Relaxed structures from a DFT study of Cu at the Σ5 (310)[001] symmetric tilt grain boundary in fcc Al

They can include metastable forms and reference structures, such as a clean host or a free molecule. Learned potentials proposed many of the starting structures, and made any amorphous part.

A periodic cell (Al175Cu), relaxed in r2SCAN with the first 24 atoms held:
176
Lattice="7.9893 6.3161 0 -7.9893 6.3161 0 0 0 28.652" pbc="T T T"
Al -0.998 0.87 0
Al -2.996 2.927 0
Al 0.999 2.927 0
Al -4.993 7.186 0
Al -0.999 7.186 0
Al 2.996 7.186 0
Al -2.996 9.243 0
Al 0.999 9.243 0
Al -2.996 5.407 1.286
Al 0.999 5.407 1.286
Al 4.993 5.407 1.286
Al 0.999 11.723 1.286
Al -0.998 3.461 1.794
Al 2.996 3.46 1.794
Al -0.999 9.777 1.794
Al 2.996 9.777 1.794
Al -0.998 3.461 26.858
Al 2.996 3.46 26.858
Al -0.999 9.777 26.858
Al 2.996 9.777 26.858
Al -2.996 5.407 27.366
Al 0.999 5.407 27.366
Al 4.993 5.407 27.366
Al 0.999 11.723 27.366
Al 1.001 1.57 2.38
Al -2.995 7.886 2.381
Al 1.001 7.887 2.381
Al 4.995 7.887 2.381
Al -4.993 6.021 3.042
Al -0.997 6.021 3.043
Al 2.997 6.023 3.042
Al 6.992 6.02 3.045
Al -2.992 4.092 3.723
Al 1.004 4.092 3.723
Al 4.996 4.092 3.728
Al 1.005 10.408 3.727
Al -0.994 2.208 4.3
Al -4.988 8.525 4.301
Al -0.994 8.524 4.3
Al 2.999 8.527 4.302
Al -2.99 6.632 4.948
Al 1.006 6.634 4.947
Al -6.981 6.634 4.954
Al 4.996 6.634 4.954
Al -4.988 4.738 5.583
Al -0.991 4.737 5.579
Al 3.006 4.739 5.582
Al -0.99 11.052 5.585
Al -2.991 2.841 6.218
Al 1.009 2.841 6.217
Al -2.983 9.148 6.224
Al 1.001 9.149 6.224
Al -0.986 0.941 6.836
Al -0.988 7.248 6.828
Al -4.976 7.254 6.845
Al 3.004 7.254 6.843
Al -2.982 5.368 7.489
Al 1.005 5.367 7.488
Al 5.008 5.354 7.49
Al 1.005 11.671 7.489
Al -0.985 3.47 8.108
Al 3.019 3.462 8.111
Al -0.984 9.762 8.134
Al 3.002 9.779 8.111
Al 1.013 1.565 8.739
Al 5.006 7.88 8.741
Al -2.953 7.883 8.764
Al 0.983 7.884 8.767
Al -4.978 5.982 9.371
Al -0.982 6.016 9.386
Al 3.011 5.982 9.374
Al 7.006 5.995 9.363
Al -2.973 4.106 10.024
Al 1.01 4.106 10.023
Al 5.048 4.065 10.022
Al 0.981 10.382 10.021
Cu -0.979 8.507 10.505
Al -0.981 2.215 10.601
Al -4.986 8.528 10.588
Al 3.023 8.53 10.591
Al -6.972 6.589 11.273
Al -2.958 6.625 11.264
Al 0.999 6.626 11.262
Al 5.015 6.587 11.275
Al -4.976 4.734 11.933
Al 3.018 4.735 11.93
Al -0.979 11.014 11.91
Al -0.978 4.749 11.96
Al -2.977 2.84 12.524
Al 1.022 2.839 12.523
Al -2.95 9.153 12.482
Al 0.995 9.152 12.482
Al -0.978 0.875 13.034
Al -4.962 7.213 13.023
Al 3.006 7.215 13.022
Al -0.978 7.273 12.972
Al -0.975 3.374 14.317
Al 3.037 3.384 14.308
Al -2.969 5.436 14.327
Al 1.013 5.439 14.32
Al -0.975 9.716 14.314
Al 2.999 9.7 14.308
Al 5.011 5.448 14.379
Al 1.027 11.767 14.377
Al -0.978 0.913 15.612
Al -4.963 7.229 15.602
Al -0.977 7.226 15.574
Al 3.006 7.23 15.602
Al -2.986 2.854 16.113
Al 1.022 2.854 16.113
Al -2.974 9.169 16.126
Al 1.012 9.169 16.126
Al -4.974 4.746 16.694
Al -0.983 4.746 16.688
Al 3.012 4.746 16.695
Al -0.981 11.062 16.698
Al -6.971 6.607 17.358
Al -2.974 6.607 17.355
Al 1.01 6.607 17.355
Al 5.008 6.607 17.358
Al -0.985 2.224 18.043
Al -4.979 8.537 18.043
Al -0.984 8.534 18.04
Al 3.009 8.537 18.042
Al -2.981 4.105 18.617
Al 1.013 4.105 18.617
Al 5.009 4.106 18.622
Al 1.013 10.422 18.621
Al -4.98 5.992 19.265
Al -0.987 5.991 19.267
Al 3.009 5.992 19.265
Al 7.004 5.994 19.267
Al 1.013 1.57 19.899
Al -2.982 7.885 19.898
Al 1.012 7.885 19.899
Al 5.007 7.887 19.899
Al -0.988 3.471 20.537
Al 3.007 3.472 20.536
Al -0.987 9.787 20.536
Al 3.008 9.788 20.537
Al -2.985 5.37 21.161
Al 1.01 5.37 21.161
Al 5.005 5.371 21.162
Al 1.01 11.687 21.162
Al -0.991 0.946 21.807
Al -4.986 7.263 21.807
Al -0.991 7.262 21.807
Al 3.003 7.263 21.807
Al -2.989 2.844 22.432
Al 1.005 2.844 22.432
Al -2.989 9.16 22.431
Al 1.006 9.16 22.431
Al -4.988 4.745 23.069
Al -0.994 4.746 23.069
Al 3 4.745 23.069
Al -0.994 11.062 23.07
Al -6.985 6.639 23.701
Al -2.99 6.639 23.7
Al 1.004 6.639 23.701
Al 4.999 6.64 23.7
Al -4.99 8.526 24.35
Al -0.995 2.21 24.35
Al -0.995 8.527 24.35
Al 3 8.526 24.35
Al -2.993 4.093 24.927
Al 1.003 4.093 24.927
Al 4.997 4.094 24.927
Al 1.004 10.41 24.927
Al -4.992 6.023 25.609
Al -0.997 6.024 25.61
Al 2.999 6.023 25.609
Al 6.993 6.024 25.61
Al 1 1.57 26.272
Al -2.996 7.886 26.271
Al 1 7.886 26.271
Al 4.994 7.886 26.271

A periodic cell (Al175Cu), relaxed in r2SCAN with the first 24 atoms held:
176
Lattice="7.9893 6.3161 0 -7.9893 6.3161 0 0 0 28.652" pbc="T T T"
Al -0.998 0.87 0
Al -2.996 2.927 0
Al 0.999 2.927 0
Al -4.993 7.186 0
Al -0.999 7.186 0
Al 2.996 7.186 0
Al -2.996 9.243 0
Al 0.999 9.243 0
Al -2.996 5.407 1.286
Al 0.999 5.407 1.286
Al 4.993 5.407 1.286
Al 0.999 11.723 1.286
Al -0.998 3.461 1.794
Al 2.996 3.46 1.794
Al -0.999 9.777 1.794
Al 2.996 9.777 1.794
Al -0.998 3.461 26.858
Al 2.996 3.46 26.858
Al -0.999 9.777 26.858
Al 2.996 9.777 26.858
Al -2.996 5.407 27.366
Al 0.999 5.407 27.366
Al 4.993 5.407 27.366
Al 0.999 11.723 27.366
Al 1.001 1.571 2.375
Al -2.994 7.888 2.377
Al 1 7.888 2.376
Al 4.995 7.888 2.374
Al -4.992 6.026 3.036
Al -0.998 6.025 3.036
Al 2.996 6.026 3.035
Al 6.992 6.026 3.036
Al -2.992 4.096 3.72
Al 1.003 4.096 3.717
Al 4.998 4.095 3.719
Al 1.003 10.412 3.719
Al -0.995 2.213 4.293
Al -4.99 8.528 4.294
Al -0.995 8.528 4.296
Al 2.999 8.528 4.291
Al -6.985 6.639 4.942
Al -2.991 6.64 4.941
Al 1.003 6.639 4.942
Al 4.998 6.641 4.937
Al -4.987 4.747 5.57
Al -0.991 4.746 5.57
Al 3.002 4.745 5.568
Al -0.991 11.062 5.569
Al -2.989 2.845 6.209
Al 1.004 2.845 6.205
Al -2.989 9.16 6.207
Al 1.007 9.161 6.209
Al -0.989 0.947 6.829
Al -4.982 7.26 6.831
Al -0.987 7.261 6.832
Al 3.007 7.263 6.828
Al -2.987 5.368 7.477
Al 1.005 5.367 7.476
Al 5.002 5.37 7.463
Al 1.01 11.683 7.478
Al -0.988 3.469 8.102
Al 3.004 3.471 8.093
Al -0.981 9.787 8.093
Al 3.01 9.786 8.101
Al 1.012 1.572 8.733
Al -2.983 7.885 8.73
Al 1.009 7.888 8.731
Al 5.006 7.887 8.741
Al 3.002 5.998 9.349
Al -4.975 5.989 9.367
Al -0.987 5.987 9.366
Al 7.013 5.998 9.35
Al -2.98 4.104 10.025
Al 1.008 4.104 10.023
Al 5.011 4.109 9.982
Al 1.021 10.422 10.025
Al -0.967 2.226 10.593
Al -4.986 8.531 10.573
Al -0.974 8.532 10.575
Al 2.997 8.543 10.595
Al -6.958 6.616 11.267
Al -2.976 6.607 11.271
Al 1.002 6.614 11.267
Al 5.01 6.603 11.253
Al 3.005 4.744 11.884
Al -0.973 11.059 11.887
Al -4.973 4.753 11.964
Al -0.981 4.753 11.961
Al -2.978 2.828 12.504
Al -2.977 9.175 12.453
Al 1.028 2.861 12.559
Al 1.008 9.178 12.562
Al -0.968 0.88 13.016
Al 2.999 7.198 13.014
Al -4.962 7.257 13.035
Al -0.989 7.255 13.036
Al -1.004 3.356 14.323
Al 3.121 3.506 14.319
Al 3.041 9.673 14.325
Al -1.085 9.82 14.321
Al -2.976 5.444 14.35
Al 0.986 5.456 14.361
Al 1.051 11.764 14.364
Cu 5.012 5.233 15.32
Al -1.053 0.842 15.593
Al 3.089 7.158 15.592
Al -4.951 7.266 15.609
Al -1.005 7.265 15.608
Al -2.98 2.861 16.149
Al 1.028 2.86 16.078
Al 1.001 9.175 16.076
Al -2.98 9.14 16.218
Al -0.977 4.75 16.688
Al -4.984 4.751 16.688
Al 2.976 4.719 16.787
Al -0.945 11.034 16.787
Al -6.983 6.618 17.335
Al 1.023 6.616 17.331
Al -2.98 6.581 17.382
Al 5.009 6.616 17.467
Al -0.982 2.206 18.031
Al 3.007 8.522 18.028
Al -4.991 8.529 18.074
Al -0.976 8.527 18.074
Al -2.982 4.095 18.635
Al 0.989 4.093 18.636
Al 1.036 10.41 18.636
Al 5.008 4.088 18.695
Al -4.988 5.982 19.274
Al -0.981 5.981 19.274
Al 2.999 5.984 19.298
Al 7.011 5.982 19.298
Al 1.002 1.558 19.901
Al -2.983 7.869 19.921
Al 1.023 7.873 19.903
Al 5.005 7.891 19.935
Al -0.988 3.462 20.545
Al 3.007 9.778 20.545
Al 2.999 3.461 20.564
Al -0.98 9.778 20.566
Al -2.986 5.36 21.169
Al 1.005 5.362 21.175
Al 5.005 5.367 21.191
Al 1.013 11.678 21.177
Al -0.988 0.942 21.824
Al -4.991 7.254 21.816
Al -0.99 7.254 21.817
Al 3 7.259 21.824
Al -2.989 2.841 22.449
Al 1.001 2.837 22.442
Al 1.009 9.153 22.444
Al -2.989 9.155 22.45
Al -4.988 4.74 23.078
Al -0.994 4.739 23.076
Al 2.999 4.741 23.083
Al -0.992 11.057 23.084
Al -6.983 6.635 23.712
Al -2.99 6.633 23.707
Al 1.003 6.635 23.712
Al 4.998 6.636 23.714
Al -0.996 2.208 24.361
Al -4.991 8.522 24.358
Al -0.993 8.523 24.36
Al 2.999 8.523 24.36
Al -2.991 4.093 24.935
Al 1.002 4.09 24.933
Al 4.997 4.089 24.935
Al 1.004 10.406 24.932
Al -4.991 6.022 25.615
Al -0.997 6.022 25.614
Al 2.998 6.023 25.617
Al 6.994 6.023 25.616
Al 0.999 1.569 26.279
Al -2.994 7.885 26.276
Al 0.999 7.887 26.278
Al 4.995 7.886 26.279

A periodic cell (Al176), relaxed in r2SCAN with the first 24 atoms held:
176
Lattice="7.9893 6.3161 0 -7.9893 6.3161 0 0 0 28.652" pbc="T T T"
Al -0.998 0.87 0
Al -2.996 2.927 0
Al 0.999 2.927 0
Al -4.993 7.186 0
Al -0.999 7.186 0
Al 2.996 7.186 0
Al -2.996 9.243 0
Al 0.999 9.243 0
Al -2.996 5.407 1.286
Al 0.999 5.407 1.286
Al 4.993 5.407 1.286
Al 0.999 11.723 1.286
Al -0.998 3.461 1.794
Al 2.996 3.46 1.794
Al -0.999 9.777 1.794
Al 2.996 9.777 1.794
Al -0.998 3.461 26.858
Al 2.996 3.46 26.858
Al -0.999 9.777 26.858
Al 2.996 9.777 26.858
Al -2.996 5.407 27.366
Al 0.999 5.407 27.366
Al 4.993 5.407 27.366
Al 0.999 11.723 27.366
Al 1 1.571 2.378
Al -2.994 7.887 2.379
Al 1 7.887 2.378
Al 4.995 7.887 2.378
Al -4.993 6.023 3.041
Al -0.998 6.022 3.04
Al 2.997 6.022 3.04
Al 6.992 6.022 3.04
Al -2.991 4.093 3.723
Al 1.003 4.093 3.723
Al 4.998 4.093 3.723
Al 1.003 10.409 3.723
Al -0.994 2.21 4.299
Al -4.989 8.526 4.299
Al -0.994 8.526 4.299
Al 3 8.526 4.299
Al -6.985 6.636 4.947
Al -2.99 6.636 4.947
Al 1.004 6.636 4.947
Al 4.999 6.636 4.947
Al -4.985 4.742 5.577
Al -0.991 4.742 5.577
Al 3.004 4.742 5.577
Al -0.99 11.058 5.577
Al -2.988 2.841 6.214
Al 1.007 2.841 6.215
Al -2.988 9.157 6.214
Al 1.006 9.157 6.214
Al -0.987 0.942 6.838
Al -4.982 7.258 6.838
Al -0.987 7.258 6.838
Al 3.008 7.258 6.838
Al -2.986 5.364 7.483
Al 1.009 5.364 7.482
Al 5.004 5.364 7.483
Al 1.009 11.681 7.482
Al -0.985 3.466 8.107
Al 3.01 3.466 8.107
Al -0.984 9.782 8.107
Al 3.01 9.782 8.107
Al 1.012 1.565 8.744
Al -2.982 7.881 8.743
Al 1.012 7.881 8.743
Al 5.007 7.881 8.744
Al -4.978 5.987 9.374
Al -0.983 5.986 9.374
Al 3.012 5.986 9.374
Al 7.007 5.987 9.374
Al -2.979 4.098 10.023
Al 1.016 4.097 10.023
Al 5.011 4.098 10.023
Al 1.016 10.414 10.023
Al -0.981 2.213 10.598
Al -4.976 8.53 10.598
Al -0.981 8.529 10.597
Al 3.013 8.529 10.597
Al -6.97 6.601 11.281
Al -2.975 6.6 11.281
Al 1.02 6.6 11.281
Al 5.014 6.6 11.281
Al -4.973 4.738 11.943
Al -0.979 4.737 11.943
Al 3.017 4.737 11.943
Al -0.978 11.054 11.943
Al -2.975 2.844 12.523
Al 1.021 2.847 12.526
Al -2.973 9.16 12.523
Al 1.021 9.16 12.525
Al -0.977 0.901 13.037
Al -4.972 7.217 13.037
Al -0.977 7.216 13.038
Al 3.017 7.216 13.038
Al -0.978 3.388 14.322
Al 3.023 3.388 14.322
Al -0.976 9.703 14.323
Al 3.021 9.703 14.323
Al -2.975 5.445 14.358
Al 1.021 5.442 14.357
Al 5.017 5.445 14.358
Al 1.021 11.755 14.358
Al -0.977 0.915 15.615
Al -4.972 7.231 15.615
Al -0.976 7.231 15.615
Al 3.017 7.231 15.615
Al -2.979 2.855 16.129
Al 1.017 2.857 16.126
Al -2.978 9.171 16.129
Al 1.016 9.171 16.127
Al -4.976 4.747 16.704
Al -0.981 4.747 16.704
Al 3.014 4.747 16.704
Al -0.981 11.063 16.705
Al -6.973 6.609 17.369
Al -2.978 6.608 17.367
Al 1.016 6.608 17.369
Al 5.011 6.608 17.368
Al -0.984 2.224 18.052
Al -4.979 8.54 18.052
Al -0.984 8.54 18.052
Al 3.01 8.54 18.052
Al -2.981 4.107 18.629
Al 1.014 4.107 18.628
Al 5.009 4.107 18.628
Al 1.014 10.423 18.628
Al -4.98 5.993 19.274
Al -0.985 5.993 19.275
Al 3.01 5.993 19.275
Al 7.004 5.993 19.275
Al 1.013 1.571 19.907
Al -2.982 7.887 19.906
Al 1.013 7.887 19.907
Al 5.008 7.887 19.906
Al -0.987 3.473 20.544
Al 3.008 3.473 20.544
Al -0.987 9.789 20.545
Al 3.008 9.789 20.545
Al -2.984 5.371 21.168
Al 1.01 5.371 21.168
Al 5.005 5.371 21.168
Al 1.01 11.687 21.168
Al -0.991 0.947 21.814
Al -4.986 7.263 21.813
Al -0.991 7.263 21.813
Al 3.004 7.263 21.813
Al -2.989 2.845 22.437
Al 1.006 2.845 22.437
Al -2.989 9.161 22.437
Al 1.006 9.161 22.437
Al -4.988 4.746 23.075
Al -0.994 4.746 23.075
Al 3.001 4.746 23.075
Al -0.994 11.062 23.075
Al -6.985 6.64 23.706
Al -2.99 6.64 23.706
Al 1.005 6.64 23.706
Al 4.999 6.64 23.706
Al -0.995 2.21 24.354
Al -4.99 8.526 24.354
Al -0.995 8.526 24.354
Al 3 8.526 24.354
Al -2.992 4.093 24.93
Al 1.003 4.094 24.93
Al 4.998 4.093 24.93
Al 1.003 10.41 24.93
Al -4.991 6.025 25.612
Al -0.997 6.024 25.613
Al 2.998 6.024 25.613
Al 6.993 6.024 25.613
Al 1 1.57 26.274
Al -2.995 7.886 26.274
Al 1 7.886 26.274
Al 4.995 7.886 26.274

A slab (Al176Cu), relaxed in r2SCAN with the first 24 atoms held:
177
Lattice="7.9893 6.3161 0 -7.9893 6.3161 0 0 0 40.44" pbc="T T F"
Al -0.998 3.526 19.047
Al 2.997 3.526 19.047
Al -0.998 9.842 19.047
Al 2.997 9.842 19.047
Al -2.995 5.48 19.573
Al 0.999 5.48 19.573
Al 4.994 5.48 19.573
Al 0.999 11.796 19.573
Al -2.995 2.933 20.843
Al 0.999 2.933 20.843
Al -2.995 9.249 20.843
Al 0.999 9.249 20.843
Al -0.998 0.877 21.005
Al -4.992 7.193 21.005
Al -0.998 7.193 21.005
Al 2.997 7.193 21.005
Al -2.995 5.362 22.151
Al 0.999 5.362 22.151
Al 4.994 5.362 22.151
Al 0.999 11.678 22.151
Al -0.998 3.425 22.66
Al 2.997 3.425 22.66
Al -0.998 9.741 22.66
Al 2.997 9.741 22.66
Al -0.992 3.567 6.56
Al 3.003 3.568 6.559
Al -0.993 9.884 6.56
Al 3.002 9.885 6.56
Al -2.988 5.398 7.038
Al 1.007 5.397 7.04
Al 5.001 5.398 7.038
Al 1.006 11.714 7.039
Al -0.992 1.018 7.594
Al -4.986 7.334 7.595
Al -0.992 7.334 7.595
Al 3.003 7.334 7.594
Al -2.989 2.887 8.353
Al 1.006 2.886 8.354
Al -2.989 9.203 8.353
Al 1.006 9.203 8.354
Al -4.989 4.798 9.001
Al -0.994 4.798 9
Al 3.001 4.798 9.001
Al -0.995 11.114 9.001
Al -6.985 6.681 9.562
Al -2.99 6.682 9.562
Al 1.005 6.682 9.562
Al 4.999 6.682 9.561
Al -0.993 2.229 10.22
Al -4.988 8.545 10.221
Al -0.993 8.545 10.22
Al 3.002 8.545 10.22
Al -2.991 4.118 10.868
Al 1.004 4.118 10.869
Al 4.998 4.118 10.869
Al 1.003 10.434 10.869
Al -4.986 6.025 11.488
Al -0.991 6.024 11.487
Al 3.004 6.025 11.488
Al 6.998 6.025 11.487
Al 1.004 1.596 12.109
Al -2.99 7.913 12.109
Al 1.004 7.912 12.11
Al 4.998 7.912 12.109
Al -0.993 3.502 12.751
Al 3.001 3.502 12.751
Al -0.994 9.818 12.751
Al 3.001 9.818 12.751
Al -2.992 5.417 13.376
Al 1.002 5.416 13.378
Al 4.997 5.417 13.376
Al 1.002 11.733 13.377
Al -0.998 0.995 14.018
Al -4.992 7.312 14.018
Al -0.998 7.311 14.019
Al 2.997 7.311 14.018
Al -2.994 2.893 14.641
Al 1 2.893 14.642
Al -2.994 9.208 14.642
Al 1.001 9.208 14.643
Al -4.989 4.797 15.268
Al -0.994 4.796 15.268
Al 3.001 4.796 15.268
Al -0.994 11.113 15.267
Al -6.986 6.692 15.901
Al -2.991 6.692 15.902
Al 1.003 6.691 15.903
Al 4.998 6.692 15.902
Al -0.997 2.263 16.551
Al -4.99 8.58 16.552
Al -0.996 8.579 16.552
Al 2.999 8.579 16.552
Al -2.992 4.156 17.125
Al 1.002 4.156 17.126
Al 4.997 4.156 17.124
Al 1.002 10.472 17.124
Al -4.992 6.08 17.802
Al -0.997 6.081 17.804
Al 2.999 6.081 17.803
Al 6.993 6.08 17.802
Al 0.999 1.626 18.452
Al -2.997 7.942 18.453
Al 0.998 7.941 18.454
Al 4.994 7.942 18.454
Al 1.001 1.538 23.232
Al -2.992 7.855 23.232
Al 1.001 7.855 23.235
Al 4.995 7.854 23.231
Al -4.993 5.987 23.894
Al -0.995 5.987 23.892
Al 2.998 5.986 23.893
Al 6.995 5.987 23.894
Al -2.995 4.053 24.577
Al 1.001 4.056 24.569
Al 4.997 4.053 24.576
Al 1.001 10.367 24.574
Al -1 2.17 25.157
Al -4.989 8.486 25.155
Al -0.998 8.483 25.161
Al 2.999 8.483 25.162
Al -6.99 6.594 25.798
Al -2.994 6.595 25.791
Al 0.999 6.597 25.8
Al 4.992 6.597 25.791
Al -4.995 4.694 26.427
Al -0.999 4.698 26.428
Al 2.994 4.698 26.427
Al -0.999 11.009 26.428
Al 0.999 2.802 27.045
Al -2.995 2.79 27.07
Al -2.997 9.107 27.073
Al 0.999 9.108 27.064
Al -1.005 0.881 27.688
Al -4.98 7.198 27.688
Al -0.999 7.201 27.698
Al 3.001 7.201 27.696
Al -2.986 5.298 28.329
Al 1.002 5.308 28.336
Al 4.99 5.297 28.328
Al 1.002 11.612 28.33
Al -0.993 3.409 28.957
Al 3 3.409 28.956
Al -0.99 9.718 28.956
Al 3.002 9.717 28.956
Al 1.002 1.522 29.521
Al -2.999 7.813 29.602
Al 1.003 7.819 29.589
Al 5.003 7.814 29.6
Al -4.969 5.915 30.205
Al -1.005 5.938 30.24
Al 3.007 5.938 30.241
Al 6.972 5.914 30.206
Al -2.97 4.049 30.879
Al 4.973 4.049 30.88
Al 1.001 4.087 30.871
Al 1.002 10.368 30.891
Al -0.978 2.175 31.463
Al -5.008 8.493 31.465
Al -1.002 8.503 31.468
Al 3.006 8.504 31.466
Al -6.986 6.633 31.922
Al 1.004 6.607 32.116
Al 5.04 6.583 32.148
Al -3.032 6.582 32.15
Al -4.886 4.645 32.85
Al -1.005 4.747 32.851
Al 3.012 4.747 32.853
Al -1.101 10.961 32.853
Al -2.892 2.726 33.447
Al 1.001 2.882 33.37
Al -3.091 9.041 33.453
Al 1.003 9.132 33.502
Al -0.795 0.872 33.934
Al -5.192 7.188 33.936
Al -1.01 7.293 33.908
Al 3.017 7.293 33.905
Cu 1.003 11.624 33.962

A slab (Al175Cu), relaxed in r2SCAN with the first 24 atoms held:
176
Lattice="7.9893 6.3161 0 -7.9893 6.3161 0 0 0 40.44" pbc="T T F"
Al -0.998 3.526 19.047
Al 2.997 3.526 19.047
Al -0.998 9.842 19.047
Al 2.997 9.842 19.047
Al -2.995 5.48 19.573
Al 0.999 5.48 19.573
Al 4.994 5.48 19.573
Al 0.999 11.796 19.573
Al -2.995 2.933 20.843
Al 0.999 2.933 20.843
Al -2.995 9.249 20.843
Al 0.999 9.249 20.843
Al -0.998 0.877 21.005
Al -4.992 7.193 21.005
Al -0.998 7.193 21.005
Al 2.997 7.193 21.005
Al -2.995 5.362 22.151
Al 0.999 5.362 22.151
Al 4.994 5.362 22.151
Al 0.999 11.678 22.151
Al -0.998 3.425 22.66
Al 2.997 3.425 22.66
Al -0.998 9.741 22.66
Al 2.997 9.741 22.66
Al -0.992 3.566 6.563
Al 3.003 3.565 6.562
Al -0.992 9.882 6.562
Al 3.003 9.881 6.562
Al -2.989 5.395 7.041
Al 1.006 5.395 7.041
Al 5.001 5.394 7.041
Al 1.007 11.71 7.042
Al -0.991 1.016 7.598
Al -4.985 7.332 7.597
Al -0.991 7.332 7.598
Al 3.004 7.332 7.596
Al -2.988 2.885 8.356
Al 1.007 2.885 8.356
Al -2.988 9.2 8.356
Al 1.006 9.2 8.356
Al -4.989 4.796 9.003
Al -0.994 4.797 9.003
Al 3.001 4.796 9.002
Al -0.994 11.112 9.003
Al -6.985 6.68 9.564
Al -2.99 6.68 9.563
Al 1.005 6.68 9.563
Al 5 6.68 9.563
Al -0.993 2.227 10.222
Al -4.987 8.543 10.223
Al -0.993 8.543 10.223
Al 3.001 8.543 10.222
Al -2.991 4.116 10.871
Al 1.004 4.116 10.871
Al 4.998 4.116 10.871
Al 1.004 10.432 10.871
Al -4.985 6.024 11.489
Al -0.991 6.023 11.489
Al 3.004 6.023 11.488
Al 6.998 6.023 11.489
Al 1.004 1.595 12.111
Al -2.991 7.911 12.111
Al 1.004 7.911 12.111
Al 4.999 7.911 12.11
Al -0.993 3.501 12.752
Al 3.002 3.501 12.752
Al -0.994 9.818 12.753
Al 3.002 9.817 12.752
Al -2.993 5.416 13.378
Al 1.002 5.416 13.378
Al 4.997 5.416 13.377
Al 1.003 11.733 13.378
Al -0.998 0.994 14.019
Al -4.993 7.311 14.02
Al -0.998 7.31 14.02
Al 2.997 7.31 14.018
Al -2.994 2.892 14.642
Al 1 2.892 14.643
Al -2.994 9.208 14.642
Al 1.001 9.207 14.643
Al -4.989 4.796 15.268
Al -0.994 4.796 15.269
Al 3.001 4.796 15.268
Al -0.995 11.113 15.268
Al -6.986 6.692 15.903
Al -2.991 6.692 15.903
Al 1.004 6.691 15.903
Al 4.998 6.691 15.902
Al -0.996 2.263 16.553
Al -4.991 8.579 16.553
Al -0.996 8.579 16.552
Al 2.999 8.579 16.552
Al -2.992 4.155 17.124
Al 1.002 4.155 17.126
Al 4.997 4.156 17.125
Al 1.002 10.472 17.126
Al -4.992 6.08 17.802
Al -0.997 6.08 17.803
Al 2.998 6.08 17.802
Al 6.993 6.08 17.803
Al 0.998 1.625 18.453
Al -2.997 7.942 18.452
Al 0.999 7.941 18.452
Al 4.992 7.941 18.453
Al 1 1.54 23.234
Al -2.994 7.855 23.234
Al 1.001 7.856 23.232
Al 4.995 7.854 23.233
Al -4.993 5.987 23.89
Al -0.995 5.988 23.886
Al 2.998 5.988 23.891
Al 6.994 5.987 23.891
Al -2.995 4.049 24.572
Al 1.001 4.051 24.576
Al 4.995 4.054 24.573
Al 0.998 10.368 24.574
Al -0.997 2.17 25.16
Al -4.993 8.486 25.161
Al -0.996 8.484 25.161
Al 2.995 8.485 25.16
Al -6.993 6.596 25.792
Al -2.997 6.594 25.784
Al 1 6.594 25.792
Al 4.991 6.595 25.793
Al -4.999 4.69 26.422
Al -0.999 4.691 26.42
Al 2.991 4.694 26.428
Al -0.999 11.012 26.43
Al -2.996 2.786 27.064
Al 1.001 2.788 27.07
Al -2.997 9.112 27.058
Al 0.996 9.104 27.073
Al -0.992 0.884 27.691
Al -4.99 7.19 27.688
Al -0.998 7.19 27.688
Al 2.994 7.2 27.692
Al -2.996 5.289 28.309
Al 0.994 5.294 28.335
Al 4.995 5.305 28.326
Al 1.007 11.61 28.337
Al -0.991 9.722 28.949
Al -1 3.411 28.96
Al 2.998 3.406 28.951
Al 3.005 9.728 28.958
Al -2.994 7.823 29.538
Al 1.008 1.495 29.582
Al 0.994 7.813 29.582
Al 4.995 7.821 29.586
Al -4.963 5.938 30.24
Al -1.026 5.936 30.241
Al 2.989 5.93 30.224
Al 7 5.93 30.225
Al -2.995 4.096 30.886
Al 0.99 4.062 30.899
Al 4.993 4.086 30.861
Al 1.009 10.377 30.896
Al -4.959 8.476 31.418
Al -1.031 8.475 31.417
Al -0.996 2.181 31.454
Al 2.993 8.495 31.451
Cu -2.993 6.641 31.846
Al -6.973 6.569 32.098
Al 0.989 6.567 32.097
Al 4.997 6.588 32.101
Al -4.928 4.695 32.828
Al -1.066 4.695 32.825
Al 2.996 4.705 32.845
Al -0.997 11.022 32.847
Al -2.993 9.073 33.345
Al -2.995 2.747 33.426
Al 1.071 2.723 33.399
Al 0.926 9.037 33.403
Al -4.839 7.176 33.789
Al -1.151 7.173 33.787
Al -0.974 0.945 33.89
Al 2.974 7.262 33.891
